Relaxed structures from a DFT study of interstitial H in amorphous In-Ga-Zn oxide (In:Ga:Zn = 1:2:1)

They can include metastable forms and reference structures, such as a clean host or a free molecule. Learned potentials proposed many of the starting structures, and made any amorphous part.

A periodic cell (Ga36HIn18O99Zn18, charge +1), relaxed in r2SCAN:
172
Lattice="12.8631 0 0 0 12.8631 0 0 0 12.8631" pbc="T T T"
O 5.198 12.379 0.094
In 4.007 1.23 0.191
Ga 1.958 6.001 0.341
O 9.825 5.171 0.362
In 3.123 9.675 0.385
O 12.504 9.814 0.368
O 7.168 9.932 0.401
O 3.59 5.11 0.484
Zn 0.234 1.811 0.638
O 11.969 7.187 0.562
O 2.038 7.834 0.568
O 6.768 5.011 0.659
O 8.201 7.39 0.69
O 11.974 3.833 0.843
O 2.179 2.249 0.879
Ga 10.263 2.875 0.92
Ga 6.682 3.152 1.222
In 6.217 8.335 1.224
Ga 0.407 8.438 1.245
O 4.837 2.792 1.323
O 0.22 12.54 1.414
O 11.365 1.544 1.601
O 8.479 2.625 1.558
Ga 3.047 3.707 1.649
In 10.179 6.917 1.7
Ga 5.015 11.642 1.762
O 9.812 11.889 1.773
O 1.502 5.031 1.888
O 4.708 9.792 1.902
O 3.465 12.781 1.978
O 1.987 10.302 2.054
Ga 1.733 12.072 2.345
Ga 12.66 4.522 2.405
Ga 11.429 12.7 2.402
O 10.262 8.717 2.788
Zn 7.018 5.642 2.898
O 6.007 7.255 2.935
O 6.236 12.262 2.905
O 0.346 8.398 3.057
O 11.541 5.831 3.161
In 8.222 11.696 3.168
O 6.673 3.732 3.27
O 8.841 6.301 3.254
Zn 3.066 1.343 3.425
Zn 8.387 2.426 3.509
O 3.249 3.341 3.496
Zn 2.07 9.307 3.726
Ga 11.677 9.391 3.71
O 1.492 0.325 3.763
Zn 8.664 8.297 3.773
O 7.281 9.711 3.772
O 11.947 11.195 3.797
O 0.083 3.419 3.86
O 10.043 3.397 3.904
O 11.142 0.651 4.072
O 3.39 7.998 4.138
In 5.232 8.962 4.073
O 8.201 0.704 4.23
Ga 9.939 5.192 4.335
Ga 11.511 2.388 4.433
Zn 0.021 6.861 4.37
In 5.113 3.341 4.606
Zn 5.347 12.322 4.639
Zn 1.808 4.002 4.694
O 4.427 1.202 4.865
O 4.249 10.725 4.867
O 9.382 10.983 4.859
O 1.528 5.885 5.087
Zn 0.74 12.219 5.156
O 12.03 8.407 5.285
O 1.575 10.347 5.294
Ga 10.74 12.128 5.268
H 12.085 4.792 5.402
Ga 3.155 6.712 5.387
O 4.455 5.359 5.472
O 8.563 5.197 5.612
O 11.322 5.297 5.727
O 8.973 8.263 5.782
In 7.781 10.055 5.888
O 6.208 8.297 5.986
O 6.721 11.948 5.99
Ga 7.996 0.599 6.075
O 2.091 2.694 6.174
O 11.838 2.325 6.262
O 7.259 2.365 6.315
Ga 3.077 10.903 6.379
Ga 3.421 1.398 6.481
In 7.631 6.782 6.503
Zn 0.282 9.723 6.549
O 12.187 12.187 6.505
O 9.77 0.33 6.614
O 2.331 12.684 6.585
O 4.733 3.034 6.712
Zn 10.674 8.114 6.654
Zn 8.235 3.87 6.949
O 3.405 7.647 7.045
Ga 0.592 2.719 7.186
Ga 4.76 4.831 7.233
Ga 11.409 0.89 7.449
Ga 11.167 4.956 7.593
O 6.538 5.222 7.62
O 4.496 10.688 7.635
Ga 6.052 1.949 7.74
In 5.171 8.755 7.717
O 11.741 9.36 7.734
O 4.577 0.709 7.867
O 12.846 4.282 7.877
O 7.196 10.152 7.942
O 1.694 10.476 7.889
Ga 6.064 11.784 7.925
O 7.258 0.434 7.988
O 10.964 6.731 8.094
O 0.373 1.227 8.218
O 9.691 4.048 8.17
Ga 1.152 12.367 8.185
O 8.265 7.087 8.458
O 3.704 5.309 8.638
Ga 2.808 6.945 8.662
O 1.072 6.574 8.932
Zn 8.906 0.355 9.012
Zn 12.463 7.748 9.029
O 10.652 1.331 9.125
O 9.651 11.44 9.062
O 5.712 2.917 9.242
Ga 11.342 10.479 9.165
Ga 8.477 10.041 9.297
O 5.567 7.628 9.407
O 12.574 11.852 9.374
In 6.884 6.001 9.63
Ga 9.724 7.19 9.58
O 2.4 12.512 9.606
Ga 4.156 0.203 9.694
O 2.134 3.166 9.721
O 9.986 9.036 9.69
In 0.768 4.683 9.818
O 5.637 12.009 9.818
Zn 3.96 3.672 9.901
O 3.075 8.334 9.926
In 1.87 10.133 9.956
In 9.908 3.17 10.088
O 8.155 1.849 10.176
O 12.716 9.33 10.22
Zn 11.716 0.48 10.49
O 11.699 4.116 10.502
Zn 1.794 1.48 10.565
Ga 6.764 3.155 10.72
O 7.375 9.689 10.682
O 8.092 4.526 10.8
O 11.153 6.902 10.773
O 5.427 4.724 10.942
Ga 4.713 8.291 10.877
O 3.837 1.489 11.001
O 8.305 7.077 11.063
O 0.37 0.92 11.693
In 6.323 11.207 11.691
O 0.97 5.504 11.781
In 11.47 8.706 11.799
O 4.588 9.848 11.76
O 11.095 11.966 11.783
O 2.01 10.829 11.892
Ga 8.332 1.302 12.002
O 9.927 2.239 12.072
Ga 8.195 8.752 12.122
O 8.21 12.361 12.142
In 11.734 5.357 12.173
O 6.752 2.262 12.365
Ga 8.269 5.735 12.434
O 5.26 7.299 12.395
In 0.194 11.667 12.374
O 9.762 9.611 12.491
Ga 5.191 5.468 12.595
Ga 9.685 11.433 12.822

A periodic cell (Ga36HIn18O99Zn18, charge +1), relaxed in HSE06:
172
Lattice="12.8631 0 0 0 12.8631 0 0 0 12.8631" pbc="T T T"
O 5.222 12.383 0.094
In 4.033 1.226 0.193
O 9.81 5.249 0.34
Ga 1.939 5.99 0.344
In 3.111 9.659 0.378
O 12.507 9.8 0.367
O 7.138 9.929 0.384
O 3.572 5.101 0.475
Zn 0.257 1.756 0.639
O 6.754 5.021 0.646
O 11.95 7.194 0.572
O 2.027 7.822 0.574
O 8.17 7.411 0.687
O 2.196 2.227 0.876
Ga 10.265 2.816 0.922
O 11.905 3.844 0.864
Ga 6.692 3.167 1.206
In 6.193 8.334 1.202
Ga 0.397 8.422 1.245
O 4.849 2.793 1.306
O 0.232 12.515 1.417
O 11.383 1.509 1.585
O 8.486 2.66 1.575
Ga 3.04 3.696 1.633
In 10.159 6.92 1.702
Ga 5.032 11.63 1.749
O 9.801 11.891 1.775
O 1.478 5.002 1.873
O 4.702 9.791 1.885
O 2.002 10.299 2.046
O 3.481 12.77 1.963
Ga 1.754 12.064 2.337
Ga 12.634 4.515 2.406
Ga 11.435 12.675 2.409
O 10.268 8.706 2.793
Zn 7.013 5.66 2.89
O 6.001 7.277 2.919
O 6.246 12.242 2.899
O 0.35 8.404 3.055
O 11.531 5.83 3.169
In 8.227 11.717 3.183
O 6.651 3.746 3.276
O 8.838 6.305 3.26
Zn 3.08 1.328 3.412
Zn 8.371 2.449 3.523
O 3.243 3.335 3.478
Zn 2.081 9.307 3.721
Ga 11.683 9.389 3.706
O 1.511 0.304 3.756
Zn 8.674 8.309 3.788
O 7.283 9.717 3.797
O 11.93 11.193 3.787
O 0.066 3.418 3.86
O 10.034 3.4 3.945
O 11.142 0.654 4.067
In 5.246 8.964 4.072
O 8.189 0.719 4.238
O 3.407 8.009 4.157
Ga 9.938 5.199 4.343
Ga 11.502 2.388 4.447
Zn 0.013 6.862 4.366
In 5.086 3.356 4.588
Zn 5.363 12.324 4.635
Zn 1.798 3.993 4.682
O 4.428 1.209 4.859
O 4.264 10.723 4.86
O 9.37 11.009 4.866
O 1.533 5.886 5.067
Zn 0.754 12.218 5.163
O 12.035 8.415 5.28
O 1.591 10.349 5.297
Ga 10.737 12.141 5.268
H 12.083 4.793 5.41
Ga 3.155 6.707 5.38
O 4.445 5.352 5.463
O 8.574 5.228 5.629
O 11.329 5.3 5.737
O 8.976 8.284 5.799
In 7.782 10.066 5.889
O 6.21 8.29 5.996
O 6.729 11.955 5.995
Ga 8 0.604 6.082
O 2.1 2.701 6.186
O 11.852 2.316 6.264
O 7.294 2.36 6.364
Ga 3.094 10.912 6.367
Ga 3.431 1.403 6.475
In 7.644 6.803 6.518
O 12.181 12.19 6.49
O 9.772 0.338 6.625
Zn 0.303 9.714 6.553
O 2.346 12.683 6.586
O 4.761 3.039 6.688
Zn 10.689 8.116 6.661
Zn 8.242 3.896 6.958
O 3.394 7.627 7.048
Ga 0.597 2.717 7.191
Ga 4.774 4.83 7.219
Ga 11.425 0.884 7.45
Ga 11.174 4.958 7.602
O 6.535 5.248 7.62
O 4.515 10.674 7.611
Ga 6.059 1.946 7.749
In 5.147 8.738 7.701
O 11.769 9.344 7.741
O 4.568 0.734 7.872
O 12.841 4.263 7.902
O 7.222 10.16 7.933
O 1.712 10.48 7.897
Ga 6.08 11.764 7.931
O 7.247 0.418 8.002
O 10.96 6.726 8.105
O 0.388 1.216 8.204
O 9.71 4.04 8.175
Ga 1.176 12.363 8.194
O 8.269 7.066 8.465
O 3.713 5.305 8.619
Ga 2.795 6.923 8.66
Zn 8.928 0.364 8.974
O 1.069 6.55 8.961
O 10.674 1.329 9.128
Zn 12.452 7.721 9.064
O 9.674 11.443 9.065
O 5.715 2.925 9.242
Ga 11.351 10.467 9.154
Ga 8.488 10.06 9.295
O 5.566 7.652 9.402
O 12.584 11.836 9.358
In 6.873 6.021 9.626
Ga 9.716 7.2 9.588
O 2.408 12.517 9.609
Ga 4.16 0.201 9.688
O 9.984 9.041 9.669
O 2.131 3.184 9.783
In 0.747 4.67 9.847
O 5.623 11.992 9.81
Zn 3.963 3.69 9.891
O 3.061 8.32 9.916
In 1.845 10.106 9.951
In 9.918 3.165 10.083
O 8.166 1.872 10.155
O 12.701 9.325 10.233
Zn 11.73 0.447 10.485
O 11.678 4.132 10.521
Zn 1.818 1.47 10.584
Ga 6.774 3.181 10.709
O 7.39 9.72 10.678
O 8.083 4.556 10.788
O 11.141 6.92 10.781
O 5.426 4.744 10.935
Ga 4.691 8.289 10.87
O 3.849 1.463 11.014
O 8.284 7.103 11.059
O 0.384 0.889 11.693
In 6.31 11.202 11.681
O 0.933 5.502 11.8
In 11.458 8.711 11.811
O 4.573 9.839 11.761
O 11.106 11.96 11.801
O 1.989 10.79 11.879
Ga 8.321 1.297 11.962
O 9.907 2.235 12.069
Ga 8.184 8.77 12.12
O 8.209 12.364 12.132
In 11.705 5.366 12.186
O 6.772 2.284 12.35
Ga 8.251 5.767 12.423
O 5.226 7.297 12.391
In 0.197 11.647 12.384
O 9.754 9.621 12.484
Ga 5.174 5.469 12.59
Ga 9.68 11.442 12.82

A periodic cell (Ga36HIn18O99Zn18, charge -1), relaxed in r2SCAN:
172
Lattice="12.8631 0 0 0 12.8631 0 0 0 12.8631" pbc="T T T"
In 4.032 1.24 0.138
O 5.263 12.414 0.122
O 9.886 5.301 0.281
Ga 1.976 5.974 0.346
In 3.186 9.6 0.445
O 7.167 9.947 0.447
O 3.609 5.073 0.467
O 12.513 9.831 0.453
Zn 0.341 1.75 0.574
O 6.781 4.942 0.579
O 11.998 7.222 0.583
O 2.072 7.799 0.63
O 8.196 7.407 0.7
O 12.145 3.841 0.773
O 2.204 2.228 0.852
Ga 10.464 2.922 0.956
Ga 6.532 3.126 1.268
In 6.319 8.301 1.349
Ga 0.441 8.427 1.289
O 11.45 1.411 1.352
O 7.97 1.969 1.443
O 4.734 2.727 1.448
O 0.326 12.501 1.377
Ga 3.025 3.689 1.677
In 10.226 6.888 1.711
O 9.824 11.929 1.718
Ga 5.044 11.63 1.765
O 1.538 4.997 1.91
O 4.758 9.768 1.929
O 3.486 12.735 1.958
O 2.017 10.219 2.104
H 9.796 3.508 2.259
Ga 11.497 12.685 2.333
Ga 12.697 4.455 2.429
Ga 1.784 11.995 2.354
O 10.262 8.708 2.757
O 6.23 12.222 2.954
O 11.526 5.706 3.144
O 6.069 7.202 3.058
O 0.314 8.313 3.094
In 8.229 11.671 3.105
Zn 8.527 2.296 3.326
O 6.679 3.691 3.254
O 8.924 6.303 3.259
Zn 3.101 1.323 3.385
Zn 7.093 5.605 3.412
O 3.189 3.317 3.542
O 11.925 11.198 3.641
O 1.537 0.295 3.736
Ga 11.687 9.378 3.667
O 7.285 9.678 3.741
Zn 8.704 8.285 3.793
Zn 1.989 9.207 3.782
O 0.031 3.317 3.892
O 11.156 0.704 3.988
O 3.389 7.964 4.113
In 5.228 8.936 4.112
O 8.28 0.642 4.226
Ga 9.96 5.211 4.412
In 5.1 3.305 4.579
O 9.901 3.299 4.642
Zn 12.664 6.712 4.623
Ga 11.529 2.348 4.694
Zn 5.336 12.289 4.672
Zn 1.733 3.974 4.769
O 9.396 10.916 4.772
O 4.417 1.171 4.879
O 4.266 10.686 4.924
O 1.494 5.868 5.128
Ga 10.744 12.106 5.107
Zn 0.811 12.251 5.157
O 12.008 8.512 5.301
O 1.573 10.339 5.291
O 8.183 5.169 5.365
O 4.422 5.342 5.41
Ga 3.121 6.692 5.363
O 11.114 5.759 5.758
O 8.966 8.227 5.798
In 7.804 10.032 5.869
O 6.231 8.326 5.995
O 6.733 11.926 6.012
Ga 8.014 0.545 6.075
O 2.081 2.675 6.221
O 7.285 2.295 6.298
O 12.178 11.985 6.321
Ga 3.054 10.832 6.403
Ga 3.422 1.399 6.502
O 12.009 1.929 6.462
Zn 8.659 3.608 6.457
In 7.628 6.745 6.547
Zn 0.133 9.896 6.535
O 9.788 0.191 6.553
Zn 10.696 7.974 6.641
O 2.346 12.653 6.601
O 4.768 3.045 6.688
O 3.417 7.688 7.01
Ga 4.721 4.857 7.181
Ga 0.628 2.639 7.339
Ga 11.201 5.046 7.478
Ga 11.319 0.503 7.584
Ga 6.082 1.981 7.748
O 6.363 5.461 7.666
In 5.202 8.753 7.722
O 4.487 10.682 7.674
O 12.854 4.278 7.827
O 11.672 9.364 7.789
O 4.57 0.73 7.899
O 7.204 10.148 7.94
O 1.632 10.444 7.898
Ga 6.081 11.784 7.938
O 7.268 0.44 8.026
O 9.749 4.025 7.984
O 11.008 6.745 8.213
Ga 1.281 12.376 8.238
O 3.568 5.316 8.522
O 8.325 7.094 8.469
O 1.009 1.357 8.573
Ga 2.783 6.989 8.611
O 1.025 6.724 8.886
O 12.285 12.172 8.889
Zn 12.45 7.933 9.043
O 9.574 11.502 9.119
O 10.623 1.374 9.154
O 5.686 2.997 9.214
Ga 11.278 10.56 9.17
Zn 8.783 0.391 9.292
Ga 8.447 10.048 9.314
O 5.63 7.719 9.45
In 6.902 6.054 9.625
Ga 9.766 7.234 9.624
Ga 4.148 0.134 9.703
O 9.965 9.092 9.731
O 2.493 12.185 9.655
In 0.708 4.842 9.776
O 5.674 12.006 9.83
Zn 3.978 3.867 9.901
In 9.856 3.236 10.045
O 3.117 8.281 9.958
In 2.026 10.093 9.982
O 2.164 3.474 10.096
O 8.147 1.92 10.288
O 12.686 9.673 10.262
Zn 11.691 0.576 10.533
Zn 1.753 1.657 10.479
O 11.647 4.209 10.467
Ga 6.759 3.19 10.682
O 7.373 9.706 10.723
O 8.088 4.575 10.753
O 11.262 7.048 10.785
O 5.42 4.888 10.883
Ga 4.77 8.315 10.927
O 3.725 1.402 10.958
O 8.357 7.115 11.081
O 0.42 0.855 11.612
In 6.363 11.24 11.72
O 11.152 11.931 11.688
O 0.968 5.662 11.754
In 11.489 8.81 11.843
O 4.587 9.896 11.751
O 2.026 10.701 11.967
O 8.232 12.484 12.099
O 9.784 2.455 12.179
In 11.769 5.429 12.165
Ga 8.21 8.78 12.162
O 6.468 2.333 12.28
Ga 8.191 1.468 12.389
Ga 8.268 5.744 12.436
In 0.248 11.623 12.358
O 5.26 7.351 12.483
O 9.755 9.694 12.493
Ga 5.212 5.505 12.597
Ga 9.694 11.531 12.76

A periodic cell (Ga36HIn18O99Zn18, charge -1), relaxed in HSE06:
172
Lattice="12.8631 0 0 0 12.8631 0 0 0 12.8631" pbc="T T T"
In 4.025 1.225 0.139
O 5.261 12.412 0.121
O 9.871 5.325 0.279
Ga 1.965 5.97 0.347
In 3.168 9.597 0.438
O 12.517 9.814 0.436
O 7.144 9.934 0.434
O 3.596 5.073 0.458
Zn 0.342 1.729 0.563
O 6.763 4.952 0.569
O 11.97 7.223 0.587
O 2.059 7.795 0.629
O 8.177 7.412 0.697
O 2.205 2.213 0.847
O 12.128 3.851 0.774
Ga 10.471 2.911 0.956
Ga 6.521 3.14 1.256
In 6.29 8.296 1.32
Ga 0.422 8.408 1.279
O 11.458 1.408 1.362
O 7.958 1.997 1.449
O 4.728 2.73 1.41
O 0.319 12.486 1.38
Ga 3.016 3.68 1.657
In 10.21 6.88 1.72
O 9.811 11.93 1.729
Ga 5.049 11.621 1.76
O 1.528 4.983 1.899
O 4.75 9.767 1.913
O 3.494 12.734 1.95
O 2.031 10.235 2.094
H 9.807 3.512 2.258
Ga 1.789 12.003 2.344
Ga 11.489 12.681 2.339
Ga 12.684 4.454 2.427
O 10.269 8.692 2.764
O 6.239 12.203 2.946
O 6.068 7.228 3.041
O 11.521 5.707 3.147
O 0.32 8.33 3.081
In 8.233 11.681 3.129
Zn 8.518 2.292 3.329
O 6.635 3.716 3.256
O 8.921 6.303 3.273
Zn 3.107 1.314 3.383
Zn 7.085 5.621 3.384
O 3.184 3.312 3.521
O 11.905 11.193 3.641
O 1.541 0.289 3.729
Ga 11.693 9.373 3.662
Zn 8.712 8.298 3.808
Zn 2.002 9.212 3.764
O 7.289 9.688 3.77
O 0.021 3.32 3.889
O 11.155 0.701 3.993
O 3.406 7.979 4.133
In 5.243 8.943 4.112
O 8.269 0.645 4.238
Ga 9.958 5.213 4.426
In 5.066 3.326 4.568
O 9.906 3.302 4.639
Zn 12.659 6.703 4.628
Ga 11.528 2.346 4.694
Zn 5.358 12.297 4.672
Zn 1.728 3.968 4.758
O 9.386 10.931 4.788
O 4.418 1.18 4.878
O 4.286 10.689 4.92
O 1.499 5.869 5.114
Ga 10.75 12.103 5.11
Zn 0.831 12.245 5.161
O 12.015 8.509 5.292
O 1.593 10.339 5.287
O 8.203 5.181 5.392
O 4.403 5.334 5.407
Ga 3.119 6.693 5.359
O 11.124 5.748 5.766
O 8.965 8.236 5.815
In 7.804 10.034 5.877
O 6.234 8.323 6.004
O 6.744 11.929 6.022
Ga 8.025 0.539 6.089
O 2.093 2.681 6.229
O 12.186 11.987 6.314
O 7.324 2.28 6.35
Ga 3.071 10.838 6.393
Ga 3.431 1.404 6.502
O 12.025 1.925 6.458
Zn 8.676 3.614 6.468
Zn 0.15 9.893 6.528
O 9.797 0.187 6.563
In 7.636 6.752 6.557
Zn 10.707 7.979 6.643
O 2.361 12.652 6.599
O 4.797 3.051 6.672
O 3.41 7.668 7.016
Ga 4.724 4.857 7.174
Ga 0.636 2.637 7.342
Ga 11.213 5.048 7.489
Ga 11.333 0.504 7.581
O 6.339 5.504 7.666
In 5.184 8.732 7.711
O 4.506 10.664 7.655
Ga 6.088 1.973 7.759
O 11.695 9.353 7.785
O 4.559 0.752 7.909
O 12.856 4.264 7.851
O 7.232 10.152 7.938
O 1.643 10.445 7.894
Ga 6.097 11.758 7.949
O 7.256 0.419 8.047
O 9.775 4.018 7.995
O 11.005 6.743 8.219
Ga 1.295 12.371 8.233
O 3.567 5.31 8.512
O 8.33 7.053 8.475
O 1.027 1.352 8.566
Ga 2.771 6.974 8.612
O 1.024 6.704 8.916
O 12.297 12.165 8.874
Zn 12.439 7.913 9.063
Ga 11.29 10.55 9.148
O 9.6 11.506 9.133
O 10.644 1.373 9.154
O 5.696 3.003 9.215
Zn 8.801 0.405 9.273
Ga 8.461 10.069 9.32
O 5.634 7.746 9.452
In 6.887 6.066 9.625
Ga 9.756 7.237 9.626
O 2.5 12.165 9.646
Ga 4.145 0.121 9.699
O 9.964 9.09 9.705
In 0.701 4.826 9.8
O 5.659 11.984 9.83
Zn 3.981 3.876 9.893
O 3.109 8.284 9.941
In 9.869 3.235 10.042
In 2.008 10.086 9.972
O 2.166 3.482 10.126
O 8.171 1.943 10.271
O 12.674 9.668 10.259
Zn 11.7 0.543 10.527
Zn 1.762 1.652 10.477
O 11.635 4.223 10.481
Ga 6.782 3.2 10.67
O 8.082 4.597 10.748
O 7.391 9.739 10.726
O 11.244 7.061 10.794
O 5.417 4.906 10.874
Ga 4.75 8.319 10.921
O 3.723 1.371 10.968
O 8.342 7.132 11.081
O 0.43 0.835 11.608
In 6.351 11.238 11.721
O 11.157 11.937 11.72
O 0.942 5.661 11.769
In 11.472 8.819 11.84
O 4.575 9.887 11.762
O 2.005 10.678 11.953
O 8.227 12.497 12.118
O 9.779 2.456 12.186
In 11.748 5.44 12.171
Ga 8.203 8.787 12.162
O 6.493 2.351 12.267
Ga 8.192 1.477 12.4
Ga 8.257 5.759 12.43
In 0.246 11.613 12.369
O 5.233 7.348 12.474
O 9.747 9.704 12.484
Ga 5.196 5.505 12.585
Ga 9.686 11.539 12.767

A periodic cell (Ga36In18O99Zn18), relaxed in r2SCAN:
171
Lattice="12.8631 0 0 0 12.8631 0 0 0 12.8631" pbc="T T T"
O 5.226 12.388 0.112
In 3.973 1.207 0.179
O 9.822 5.134 0.343
Ga 1.932 5.965 0.346
In 3.142 9.596 0.435
O 12.484 9.811 0.416
O 7.141 9.899 0.426
O 3.575 5.087 0.459
Zn 0.25 1.773 0.618
O 6.767 4.985 0.575
O 11.947 7.193 0.57
O 2.026 7.793 0.607
O 8.226 7.381 0.696
Ga 10.272 2.868 0.837
O 11.985 3.804 0.821
O 2.177 2.214 0.903
O 4.835 2.777 1.302
Ga 6.696 3.192 1.255
In 6.298 8.264 1.331
Ga 0.392 8.409 1.27
O 0.24 12.535 1.381
O 11.336 1.485 1.475
O 8.528 2.693 1.599
Ga 3.051 3.685 1.652
In 10.201 6.869 1.721
O 9.766 11.92 1.72
Ga 5.004 11.61 1.761
O 1.496 4.958 1.877
O 4.73 9.748 1.914
O 3.451 12.734 1.966
O 1.982 10.243 2.09
Ga 1.722 12.014 2.339
Ga 12.661 4.435 2.426
Ga 11.418 12.695 2.359
O 10.25 8.704 2.755
O 6.2 12.24 2.925
O 6.05 7.191 3.05
O 11.528 5.724 3.131
O 0.303 8.31 3.074
In 8.189 11.67 3.13
O 6.649 3.669 3.282
O 8.896 6.306 3.271
Zn 3.043 1.326 3.401
Zn 7.07 5.595 3.415
Zn 8.463 2.395 3.532
O 3.224 3.316 3.508
O 1.478 0.307 3.726
Ga 11.679 9.367 3.664
O 11.893 11.189 3.658
Zn 8.686 8.301 3.781
Zn 1.979 9.204 3.757
O 7.253 9.68 3.751
O 0.077 3.287 3.855
O 11.099 0.673 4.026
O 3.373 7.953 4.11
In 5.204 8.931 4.097
O 8.188 0.669 4.235
O 10.013 3.356 4.277
Ga 9.943 5.212 4.413
Ga 11.54 2.345 4.616
In 5.081 3.28 4.61
Zn 12.674 6.7 4.595
Zn 1.738 3.964 4.734
Zn 5.308 12.288 4.657
O 9.351 10.934 4.785
O 4.377 1.163 4.886
O 4.243 10.679 4.913
O 1.505 5.851 5.114
Ga 10.714 12.089 5.144
Zn 0.778 12.228 5.141
O 12.011 8.489 5.289
O 1.55 10.329 5.276
O 8.18 5.167 5.376
O 4.467 5.349 5.444
Ga 3.128 6.676 5.364
O 11.098 5.761 5.746
O 8.95 8.248 5.789
In 7.767 10.038 5.877
O 6.195 8.299 6.001
O 6.695 11.916 6.001
Ga 7.974 0.56 6.082
O 2.054 2.671 6.201
O 7.229 2.316 6.339
O 12.162 12.003 6.339
O 11.964 1.97 6.412
Ga 3.025 10.828 6.391
Ga 3.373 1.381 6.508
In 7.612 6.783 6.525
Zn 0.132 9.866 6.526
O 9.742 0.183 6.604
Zn 10.685 7.967 6.615
O 2.305 12.64 6.591
O 4.718 3.023 6.724
Zn 8.205 3.875 6.824
O 3.4 7.665 7.008
Ga 4.764 4.833 7.204
Ga 0.591 2.65 7.306
Ga 11.168 5.048 7.45
Ga 11.353 0.526 7.556
O 6.522 5.225 7.651
In 5.162 8.748 7.729
O 4.445 10.667 7.672
Ga 6.009 1.933 7.776
O 12.8 4.269 7.833
O 11.645 9.361 7.759
O 4.511 0.698 7.909
O 7.16 10.129 7.945
O 1.609 10.433 7.893
Ga 6.028 11.759 7.937
O 7.206 0.41 7.998
O 9.681 4.095 8.01
O 11.001 6.748 8.202
Ga 1.236 12.362 8.231
O 0.922 1.345 8.536
O 8.294 7.092 8.457
O 3.674 5.337 8.57
Ga 2.785 6.964 8.613
O 1.028 6.694 8.887
O 12.256 12.154 8.913
Zn 8.843 0.376 9.048
Zn 12.462 7.927 8.986
O 10.625 1.381 9.108
Ga 11.259 10.544 9.149
O 9.55 11.458 9.107
O 5.645 2.899 9.283
Ga 8.418 10.017 9.315
O 5.593 7.632 9.417
In 6.913 6.015 9.629
Ga 9.753 7.21 9.604
Ga 4.105 0.128 9.729
O 9.945 9.064 9.732
O 2.439 12.203 9.661
In 0.669 4.824 9.781
O 5.629 11.99 9.835
Zn 3.955 3.808 9.907
O 3.112 8.285 9.929
In 9.867 3.242 9.97
O 2.133 3.443 10.021
In 2.002 10.09 9.978
O 8.118 1.886 10.129
O 12.669 9.612 10.227
Zn 1.696 1.641 10.467
O 11.641 4.168 10.488
Zn 11.627 0.6 10.565
Ga 6.74 3.187 10.724
O 8.107 4.521 10.749
O 7.324 9.645 10.704
O 11.187 6.976 10.811
O 5.442 4.79 10.918
Ga 4.76 8.282 10.902
O 3.693 1.399 10.991
O 8.319 7.063 11.074
O 0.368 0.887 11.645
O 4.544 9.858 11.734
In 6.304 11.181 11.71
O 11.117 11.926 11.702
O 0.919 5.609 11.768
In 11.471 8.768 11.806
Ga 8.32 1.314 11.941
O 9.929 2.227 11.986
O 1.995 10.718 11.96
Ga 8.189 8.742 12.144
O 8.21 12.367 12.069
In 11.719 5.382 12.187
O 6.78 2.289 12.372
Ga 8.262 5.722 12.448
O 5.263 7.32 12.45
In 0.213 11.633 12.363
O 9.739 9.641 12.485
Ga 5.184 5.482 12.601
Ga 9.685 11.459 12.776
